Relaxed structures from a DFT study of a Ga dangling bond (backed by three N) near the interface of SiO2 on the polar faces of GaN

They can include metastable forms and reference structures, such as a clean host or a free molecule. Learned potentials proposed many of the starting structures, and made any amorphous part.

A reaction's end (Ga79H8N75O74Si33), relaxed in HSE06:
269
Lattice="11.4786 0 0 -0.4415 11.4701 0 0.483 -0.349 25.1699" pbc="T T T"
N 2.322 8.873 0.436
N 8.477 7.23 0.512
N 4.616 11.141 0.609
N 9.402 4.208 0.701
N 6.269 4.906 0.742
N 3.245 5.758 0.716
N 0.137 6.503 0.722
N 5.431 8.039 0.689
N 10.73 9.589 0.828
N 1.911 0.484 0.854
N 10.334 1.214 0.907
N 7.22 1.951 0.898
N 1.032 3.493 0.852
N 7.742 10.38 0.854
N 4.134 2.747 0.967
Ga 4.092 9.375 1.214
Ga 8.034 5.457 1.261
Ga 1.901 7.087 1.26
Ga 10.275 7.761 1.254
Ga 7.219 8.574 1.324
Ga 1.05 10.112 1.316
Ga 6.78 0.14 1.387
Ga 3.741 0.908 1.35
Ga 8.999 2.457 1.435
Ga 2.786 4.021 1.433
Ga 11.143 4.763 1.363
Ga 5.02 6.228 1.365
Ga 0.584 1.728 1.498
Ga 5.903 3.212 1.521
Ga 9.477 10.916 1.494
N 1.921 7.074 3.242
N 10.273 7.802 3.242
N 4.115 9.343 3.214
N 6.778 0.147 3.345
N 3.703 0.914 3.329
N 11.17 4.749 3.32
N 8.085 5.521 3.25
N 5.013 6.282 3.305
N 7.215 8.562 3.276
N 1.045 10.095 3.278
N 0.606 1.703 3.417
N 8.978 2.463 3.386
N 5.898 3.216 3.433
N 2.792 4.004 3.366
N 9.443 10.873 3.416
Ga 3.242 5.801 3.934
Ga 0.144 6.55 3.894
Ga 8.53 7.285 3.932
Ga 5.439 8.076 3.912
Ga 2.373 8.841 3.922
Ga 10.765 9.567 3.942
Ga 1.935 0.403 3.956
Ga 10.313 1.196 4.023
Ga 7.22 1.926 4.007
Ga 4.113 2.704 3.987
Ga 1.024 3.499 3.99
Ga 9.397 4.264 3.959
Ga 6.343 5.023 3.971
Ga 7.662 10.34 3.967
Ga 4.57 11.103 3.951
N 1.922 0.406 5.91
N 7.213 1.939 5.942
N 4.116 2.715 5.934
N 1.027 3.486 5.923
N 9.397 4.264 5.909
N 6.338 5.026 5.916
N 3.26 5.795 5.879
N 0.153 6.55 5.866
N 8.531 7.297 5.895
N 5.456 8.077 5.881
N 2.379 8.852 5.884
N 10.772 9.582 5.894
N 7.668 10.346 5.921
N 4.578 11.111 5.913
N 10.316 1.188 5.97
Ga 3.685 0.915 6.529
Ga 8.975 2.474 6.547
Ga 5.897 3.241 6.542
Ga 2.792 4.02 6.518
Ga 11.172 4.76 6.51
Ga 1.932 7.062 6.492
Ga 10.294 7.816 6.526
Ga 9.443 10.846 6.546
Ga 6.789 0.152 6.558
Ga 0.623 1.694 6.56
Ga 8.085 5.529 6.592
Ga 5.021 6.299 6.55
Ga 7.216 8.571 6.561
Ga 4.143 9.333 6.558
Ga 1.041 10.102 6.556
N 2.779 4.037 8.45
N 11.168 4.745 8.449
N 1.952 7.067 8.425
N 6.801 0.161 8.511
N 3.682 0.92 8.477
N 0.644 1.693 8.528
N 8.967 2.47 8.481
N 5.893 3.25 8.487
N 5.039 6.299 8.509
N 10.283 7.824 8.477
N 7.224 8.581 8.523
N 4.16 9.334 8.532
N 1.042 10.111 8.531
N 9.465 10.839 8.497
N 8.072 5.52 8.559
Ga 10.303 1.188 9.039
Ga 4.098 2.745 9.025
Ga 0.171 6.545 8.985
Ga 7.202 1.966 9.129
Ga 1.035 3.519 9.113
Ga 9.417 4.239 9.147
Ga 3.269 5.796 9.127
Ga 2.367 8.826 9.113
Ga 4.584 11.154 9.102
Ga 1.959 0.403 9.185
Ga 6.298 5.006 9.235
Ga 8.532 7.305 9.188
Ga 5.493 8.047 9.201
Ga 10.772 9.565 9.203
Ga 7.703 10.361 9.165
N 10.313 1.202 10.944
N 4.045 2.77 10.901
N 0.216 6.555 10.855
N 3.286 5.806 11.043
N 7.169 1.972 11.078
N 0.991 3.52 11.1
N 9.414 4.219 11.096
N 2.399 8.846 11.072
N 7.766 10.394 11.105
N 4.563 11.178 11.069
N 8.506 7.294 11.157
N 5.503 8.077 11.224
N 10.811 9.502 11.214
N 1.978 0.424 11.28
N 6.24 4.98 11.251
Ga 0.567 1.696 11.466
Ga 4.162 9.378 11.459
Ga 11.159 4.887 11.644
Ga 1.931 7.035 11.615
Ga 6.826 0.175 11.699
Ga 3.801 1.076 11.722
Ga 8.966 2.425 11.696
Ga 5.759 3.138 11.705
Ga 2.802 4.042 11.731
Ga 10.334 7.631 11.661
Ga 9.553 10.905 11.729
Ga 8.048 5.47 11.767
Ga 7.285 8.652 11.886
Ga 1.09 10.052 11.918
Ga 4.934 6.299 11.983
O 10.511 6.159 13.044
O 4.878 2.042 13.182
H 2.943 3.933 13.248
O 10.725 0.035 13.328
O 1.759 6.567 13.335
O 8.875 1.92 13.426
O 6.1 11.211 13.401
H 0.538 4.114 13.535
H 0.917 4.769 13.525
O 8.143 5.287 13.561
O 1.438 9.6 13.638
O 7.434 8.962 13.681
O 4.741 6.43 13.805
H 1.107 7.051 13.838
Si 9.698 0.846 14.308
Si 9.548 5.603 14.255
Si 6.97 10.331 14.428
Si 4.909 2.39 14.797
O 5.99 3.612 14.902
O 8.261 11.196 14.94
O 10.129 4.278 14.968
Si 2.309 9.46 14.979
O 3.416 10.654 14.968
O 3.114 8.07 15.108
Si 3.883 6.647 15.164
O 3.442 2.833 15.315
O 9.558 6.823 15.315
O 10.525 1.677 15.433
O 2.853 5.403 15.445
O 5.39 1.151 15.701
O 5.939 10.137 15.677
O 0.937 3.464 15.777
Si 10.834 3.185 15.941
Si 2.47 3.94 15.996
Si 4.635 11.05 15.968
O 7.335 5.78 16.056
Si 6.72 4.265 16.195
O 1.385 9.604 16.28
Si 8.452 6.904 16.477
O 4.786 6.741 16.561
O 7.839 3.235 16.724
O 8.089 8.471 16.703
O 10.379 9.862 16.879
O 5.583 4.393 17.341
O 10.276 3.311 17.474
Si 0.382 9.601 17.514
Si 8.908 9.619 17.517
O 4.155 10.824 17.492
O 2.626 3.968 17.583
O 7.97 10.916 17.727
Si 5.228 5.888 17.88
O 9.062 6.43 17.896
Si 8.758 3.153 18.064
O 0.462 8.172 18.296
O 0.801 10.802 18.535
O 6.554 6.376 18.726
O 8.518 1.772 18.849
Si 2.692 4.815 18.939
O 4.011 5.761 18.931
Si 4.79 -0.163 19.023
Si 7.917 0.286 19.03
O 9.296 9.176 19.032
O 8.307 4.315 19.11
O 1.405 5.781 19.133
Si 8.089 5.922 19.09
O 6.329 0.283 19.187
O 3.906 1.174 19.274
Si 0.947 7.275 19.558
O 2.789 3.65 20.039
O 3.931 10.062 19.997
Si 1.11 -0.167 20.077
O 2.238 7.995 20.209
O 1.598 1.352 20.349
Si 3.059 2.088 20.32
Si 9.357 10.087 20.374
O 8.061 11.043 20.371
O 8.571 6.577 20.477
O 10.605 11.103 20.493
O 11.2 7.11 20.629
Si 2.8 9.338 20.916
O 1.566 10.373 21.038
Si 9.745 7.342 21.289
O 9.445 8.924 21.477
O 3.945 2.178 21.666
O 5.365 0.056 22.344
O 3.221 8.909 22.431
Si 4.84 1.491 22.801
O 9.66 6.759 22.824
O 5.729 8.978 23.412
O 4.948 4.512 23.496
O 11.08 4.612 23.544
O 1.129 7.665 23.534
O 9.81 2.248 23.621
O 6.048 2.268 23.558
O 8.384 4.425 23.64
O 2.352 5.065 23.566
O 1.144 1.194 23.745
O 6.988 6.582 23.66
O 7.81 -0.233 23.82
O 4.29 6.938 23.812
Si 2.308 8.708 23.775
O 8.324 8.652 23.846
Ga 5.624 10.719 23.781
O 9.928 10.664 23.839
Ga 0.785 5.912 23.93
Si 8.541 7.068 23.945
O 1.691 10.217 23.875
O 3.72 1.055 23.96
Si 9.814 3.786 24.047
Ga 6.622 4.023 23.957
Ga 10.877 0.905 24.102
Si 3.801 5.407 24.09
Si 5.753 7.58 24.09
Si 2.34 0.293 24.267
Si 8.465 10.184 24.257
H 7.677 1.565 25.044
H 1.523 3.089 25.001
H 11.157 9.361 24.984
H 4.696 2.414 25.122
